Relaxed structures: P63mc MgTe(11-20) on Imma MgB7(011)

2 cells of MgTe(11-20) on 3 of MgB7(011), with [0001] along [1-11]; the film is strained by +3.2% and −2.7% in the plane and −0.4% along its normal. The learned potential PET-MAD placed the film on the substrate, for up to three pairs of terminations. DFT then relaxed up to 6 Å on each side of the interface, with the rest of the substrate held and the rest of the film rigid, and the same atoms of each slab alone.

The interface (252 B, 68 Mg and 32 Te atoms), relaxed in r2SCAN+rVV10:
352
Lattice="-2.9772 6.5951 0 -14.8862 -6.5951 0 0 0 50.4" pbc="T T F"
B -12.758 -4.416 7.445
B -11.058 -4.418 7.44
B -9.781 2.179 7.445
B -8.08 2.177 7.44
B -3.826 2.179 7.445
B -2.126 2.177 7.44
B -16.263 0.401 7.49
B -13.506 0.41 7.491
B -10.309 0.401 7.49
B -7.551 0.41 7.491
B -4.354 0.401 7.49
B -1.597 0.41 7.491
Mg -11.886 -2.177 7.588
Mg -5.931 -2.177 7.588
Mg -2.954 4.418 7.588
B -14.888 -0.608 7.73
B -8.934 -0.608 7.73
B -2.979 -0.608 7.73
B -14.885 -6.306 8.021
B -11.908 0.289 8.021
B -5.954 0.289 8.021
B -15.796 -3.606 8.417
B -13.976 -3.606 8.415
B -9.841 -3.606 8.417
B -14.885 1.001 8.365
B -8.931 1.001 8.365
B -2.976 1.001 8.365
B -10.999 2.99 8.415
B -6.864 2.989 8.417
B -5.044 2.99 8.415
B -14.884 -2.066 8.655
B -8.93 -2.066 8.655
B -5.953 4.529 8.655
B -14.887 -4.876 9.238
B -11.91 1.719 9.238
B -5.955 1.719 9.238
B -16.335 -2.499 9.698
B -13.434 -2.501 9.695
B -10.38 -2.499 9.698
B -7.48 -2.501 9.695
B -7.403 4.096 9.698
B -4.503 4.094 9.695
B -11.908 -1.728 9.831
B -5.954 -1.728 9.831
Mg -16.4 -0.088 9.788
Mg -13.374 -0.091 9.787
Mg -10.445 -0.088 9.788
Mg -7.42 -0.091 9.787
Mg -4.491 -0.088 9.788
Mg -1.465 -0.091 9.787
B -2.977 4.867 9.831
B -11.908 -5.122 10.13
B -13.42 -4.229 10.083
B -10.398 -4.228 10.085
B -8.931 1.473 10.13
B -2.977 1.473 10.13
B -10.442 2.366 10.083
B -7.421 2.367 10.085
B -4.488 2.366 10.083
B -1.466 2.367 10.085
B -14.885 -1.788 10.504
B -8.931 -1.788 10.504
B -5.953 4.807 10.504
B -14.886 -4.616 11.079
B -11.908 1.979 11.079
B -5.954 1.979 11.079
B -13.966 -3.074 11.349
B -8.012 -3.074 11.349
B -5.034 3.521 11.349
B -15.804 -3.074 11.351
B -9.85 -3.074 11.351
B -11.909 -1.039 11.432
B -5.955 -1.039 11.432
B -14.887 -0.208 11.391
B -8.932 -0.208 11.391
B -2.978 -0.208 11.391
B -6.872 3.521 11.351
B -2.977 5.556 11.432
B -14.886 -5.957 12.166
B -11.909 0.638 12.166
B -5.955 0.638 12.166
Mg -11.909 -4.718 12.341
B -16.392 -0.431 12.287
B -13.38 -0.431 12.287
B -10.438 -0.431 12.287
B -7.426 -0.431 12.287
B -4.483 -0.431 12.287
B -1.471 -0.431 12.287
Mg -8.932 1.877 12.341
Mg -2.977 1.877 12.341
B -12.836 -2.189 12.438
B -10.982 -2.189 12.438
B -6.881 -2.189 12.438
B -5.027 -2.189 12.438
B -3.904 4.406 12.438
B -2.05 4.406 12.438
B -13.959 -6.11 13.708
B -12.836 0.485 13.708
B -10.982 0.485 13.708
B -6.881 0.485 13.708
B -5.027 0.485 13.708
B -0.927 0.485 13.708
Mg -14.886 -3.581 13.804
Mg -8.932 -3.581 13.804
Mg -5.955 3.014 13.804
B -16.392 -1.274 13.858
B -13.38 -1.274 13.858
B -10.438 -1.274 13.858
B -7.426 -1.274 13.858
B -4.483 -1.274 13.858
B -4.448 5.321 13.858
B -11.909 -2.342 13.979
B -5.955 -2.342 13.979
B -2.977 4.253 13.979
B -14.886 -1.445 14.716
B -8.932 -1.445 14.716
B -11.909 -0.657 14.728
B -5.955 -0.657 14.728
B -5.955 5.15 14.716
B -2.977 5.938 14.728
B -12.836 -5.25 14.815
B -13.959 1.345 14.815
B -9.859 1.345 14.815
B -8.005 1.345 14.815
B -3.904 1.345 14.815
B -2.05 1.345 14.815
B -11.909 -3.718 15.048
B -8.932 2.877 15.048
B -2.977 2.877 15.048
B -14.886 0.075 15.669
B -8.932 0.075 15.669
B -2.977 0.075 15.669
B -13.38 -4.1 16.054
B -10.438 -4.1 16.054
B -14.886 -3.226 16.099
B -8.932 -3.226 16.099
B -10.403 2.495 16.054
B -7.461 2.495 16.054
B -4.448 2.495 16.054
B -1.506 2.495 16.054
B -5.955 3.369 16.099
Mg -16.375 -1.667 16.268
Mg -13.398 -1.667 16.268
Mg -10.42 -1.667 16.268
Mg -7.443 -1.667 16.268
Mg -4.466 -1.667 16.268
Mg -4.466 4.928 16.268
B -11.909 -0.108 16.436
B -5.955 -0.109 16.436
B -2.977 6.487 16.436
B -13.38 -5.83 16.482
B -13.415 0.765 16.482
B -10.403 0.765 16.482
B -7.461 0.765 16.482
B -4.448 0.765 16.482
B -1.506 0.765 16.482
B -11.909 -3.41 16.866
B -8.932 3.185 16.866
B -2.977 3.185 16.866
B -14.886 0.383 17.487
B -8.932 0.383 17.487
B -2.977 0.383 17.487
B -12.836 -4.68 17.721
B -10.982 -4.68 17.721
B -9.859 1.915 17.721
B -8.005 1.915 17.721
B -3.904 1.915 17.721
B -2.05 1.915 17.721
B -14.886 -2.678 17.808
B -8.932 -2.678 17.808
B -11.909 -1.889 17.82
B -5.955 -1.889 17.82
B -5.955 3.917 17.808
B -2.977 4.706 17.82
B -14.886 -0.992 18.556
B -8.932 -0.993 18.556
B -2.977 -0.993 18.556
Mg -14.886 -6.348 18.732
B -16.357 -2.061 18.678
B -13.415 -2.061 18.678
B -10.403 -2.061 18.678
B -7.461 -2.061 18.678
Mg -11.909 0.247 18.732
Mg -5.955 0.247 18.732
B -7.426 4.534 18.678
B -4.483 4.534 18.678
B -15.813 -3.82 18.828
B -13.959 -3.82 18.828
B -9.859 -3.82 18.828
B -10.982 2.775 18.828
B -6.881 2.775 18.828
B -5.027 2.775 18.828
B -15.813 -1.145 20.098
B -13.959 -1.145 20.098
B -9.859 -1.145 20.098
B -8.005 -1.145 20.098
B -3.904 -1.145 20.098
B -5.027 5.45 20.098
Mg -11.909 -5.212 20.195
B -16.357 -2.904 20.248
B -13.415 -2.904 20.248
B -10.403 -2.904 20.248
B -7.461 -2.904 20.248
Mg -8.932 1.384 20.195
Mg -2.977 1.383 20.195
B -7.426 3.691 20.248
B -4.483 3.691 20.248
B -14.886 -3.972 20.37
B -11.909 2.623 20.37
B -5.955 2.623 20.37
B -11.916 -3.081 21.126
B -14.884 -2.302 21.101
B -8.934 -2.298 21.121
B -8.927 3.506 21.107
B -2.974 3.519 21.125
B -5.957 4.302 21.113
B -16.951 -0.273 21.196
B -12.822 -0.269 21.195
B -10.974 -0.268 21.19
B -6.883 -0.275 21.194
B -5.025 -0.275 21.2
B -0.932 -0.276 21.202
B -14.894 -5.33 21.442
B -11.901 1.267 21.434
B -5.951 1.255 21.435
B -11.902 -1.545 22.048
B -5.956 -1.549 22.034
B -2.983 5.043 22.059
B -13.422 -5.71 22.439
B -13.374 0.882 22.44
B -10.424 0.886 22.426
B -7.427 0.874 22.443
B -1.479 0.871 22.45
B -8.927 1.769 22.441
B -11.909 -4.859 22.463
B -4.487 0.864 22.453
B -2.977 1.743 22.504
Mg -16.342 -3.282 22.697
Mg -10.43 -3.273 22.704
Mg -7.434 -3.262 22.684
B -14.883 -1.602 22.715
Mg -7.454 3.339 22.712
Mg -4.487 3.296 22.674
Mg -13.395 -3.241 22.764
B -8.926 -1.716 22.85
B -10.433 -0.854 22.846
B -7.421 -0.865 22.848
B -16.419 -0.832 22.847
B -5.961 4.895 22.796
B -4.489 -0.861 22.869
B -13.356 -0.837 22.869
B -4.446 5.74 22.855
B -14.896 -5.057 23.269
B -11.889 1.536 23.281
B -5.958 1.538 23.253
B -11.897 -1.262 23.872
B -5.962 -1.279 23.852
B -2.985 5.367 23.892
B -6.895 0.247 24.1
B -16.963 0.297 24.101
B -12.791 0.269 24.112
B -10.97 0.279 24.085
B -5.062 0.258 24.114
B -0.929 0.291 24.107
B -11.896 -4.379 24.203
B -8.912 2.263 24.195
B -2.988 2.323 24.228
B -8.922 -3.459 24.344
B -5.955 3.012 24.278
B -14.888 -3.695 24.428
B -11.918 -2.716 24.845
B -8.972 3.899 24.841
B -2.97 3.95 24.905
B -10.483 -3.741 25.041
Mg -15.382 -1.464 25.011
B -10.343 2.768 25.024
B -13.287 -3.673 25.086
B -9.791 1.108 25.137
B -3.922 1.188 25.143
B -7.485 2.764 25.074
B -4.41 2.928 25.081
B -1.584 2.927 25.092
Mg -5.582 5.232 25.051
B -12.927 -5.421 25.182
Mg -9.303 -1.199 25.171
B -8.091 1.052 25.159
B -13.844 1.158 25.152
B -2.041 1.165 25.177
Mg -6.021 1.362 26.278
Mg -11.779 1.48 26.441
Te -7.817 4.264 26.831
Te -14.871 0.355 27.14
Mg -3.1 3.539 27.137
Mg -12.296 -3.282 27.153
Te -2.871 0.749 27.342
Te -10.819 -1.043 27.609
Te -6.706 0.397 29.009
Te -11.033 2.529 29.129
Mg -8.269 2.688 29.16
Te -14.144 -3.351 29.288
Te -3.191 5.273 29.347
Mg -8.817 -1.428 29.378
Mg -1.162 1.295 29.516
Mg -15.385 -0.944 29.665
Mg -5.266 -0.062 31.41
Mg -11.596 1.107 31.445
Te -7.105 3.972 31.432
Te -3.045 1.653 31.545
Mg -12.537 -3.339 31.573
Te -10.502 -1.438 31.634
Te -14.38 0.711 31.586
Mg -4.3 4.154 31.638
Te -14.218 -3.186 33.804
Mg -8.876 -1.747 33.804
Mg -15.339 -0.652 33.801
Te -6.775 0.112 33.804
Mg -1.433 1.551 33.804
Te -10.691 2.334 33.801
Mg -7.896 2.645 33.801
Te -3.248 5.631 33.801
Mg -12.598 -3.396 36.071
Te -10.496 -1.537 36.071
Mg -5.154 -0.098 36.071
Te -14.413 0.685 36.069
Mg -11.617 0.997 36.069
Te -3.053 1.761 36.071
Te -6.97 3.982 36.069
Mg -4.174 4.294 36.069
Te -14.218 -3.186 38.339
Mg -8.876 -1.747 38.339
Mg -15.339 -0.652 38.336
Te -6.775 0.112 38.339
Mg -1.433 1.551 38.339
Te -10.691 2.334 38.336
Mg -7.896 2.645 38.336
Te -3.248 5.631 38.336
Te -10.492 -1.528 40.601
Te -14.425 0.691 40.599
Te -3.049 1.77 40.601
Te -6.981 3.989 40.599
Mg -12.64 -3.371 40.679
Mg -5.197 -0.073 40.679
Mg -11.612 1.039 40.675
Mg -4.169 4.337 40.675
Mg -8.335 -1.841 42.309
Mg -15.637 -1.115 42.314
Mg -0.892 1.457 42.309
Mg -8.194 2.182 42.314
Te -14.054 -3.182 43.045
Te -6.611 0.115 43.045
Te -10.804 2.204 43.043
Te -3.361 5.501 43.043

The strained slab of P63mc MgTe(11-20) alone (32 Mg and 32 Te atoms), relaxed in r2SCAN+rVV10:
64
Lattice="-2.9772 6.5951 0 -14.8862 -6.5951 0 0 0 30.24" pbc="T T F"
Te -10.32 -1.561 7.015
Te -14.509 0.529 7.01
Te -2.873 1.74 7.01
Te -7.065 3.831 7.009
Mg -12.032 -3.517 7.766
Mg -4.587 -0.217 7.768
Mg -11.905 0.499 7.76
Mg -4.46 3.8 7.759
Mg -8.885 -1.742 9.365
Mg -15.328 -0.646 9.367
Mg -1.441 1.553 9.363
Mg -7.883 2.653 9.366
Te -14.185 -3.199 9.477
Te -6.742 0.099 9.478
Te -10.693 2.313 9.476
Te -3.251 5.607 9.476
Te -10.472 -1.552 11.698
Te -14.404 0.662 11.698
Te -3.027 1.745 11.697
Te -6.961 3.96 11.697
Mg -12.58 -3.404 11.758
Mg -5.137 -0.106 11.758
Mg -11.614 0.982 11.754
Mg -4.171 4.278 11.755
Te -14.212 -3.18 13.99
Mg -8.87 -1.741 13.99
Mg -15.333 -0.646 13.987
Te -6.769 0.118 13.99
Mg -1.427 1.556 13.99
Te -10.686 2.339 13.987
Mg -7.89 2.651 13.987
Te -3.243 5.637 13.987
Mg -12.592 -3.39 16.257
Te -10.491 -1.531 16.257
Mg -5.149 -0.092 16.257
Te -14.407 0.691 16.255
Mg -11.612 1.002 16.255
Te -3.048 1.767 16.257
Te -6.964 3.988 16.255
Mg -4.169 4.3 16.255
Te -14.212 -3.18 18.525
Mg -8.87 -1.741 18.525
Mg -15.333 -0.646 18.522
Te -6.769 0.118 18.525
Mg -1.427 1.556 18.525
Te -10.686 2.339 18.522
Mg -7.89 2.651 18.522
Te -3.243 5.637 18.522
Te -10.486 -1.522 20.787
Te -14.419 0.697 20.785
Te -3.043 1.776 20.787
Te -6.976 3.994 20.785
Mg -12.634 -3.365 20.865
Mg -5.191 -0.067 20.865
Mg -11.606 1.045 20.861
Mg -4.163 4.342 20.861
Mg -8.329 -1.835 22.495
Mg -15.631 -1.11 22.5
Mg -0.886 1.462 22.495
Mg -8.188 2.188 22.5
Te -14.048 -3.176 23.231
Te -6.605 0.121 23.231
Te -10.799 2.209 23.229
Te -3.356 5.507 23.229
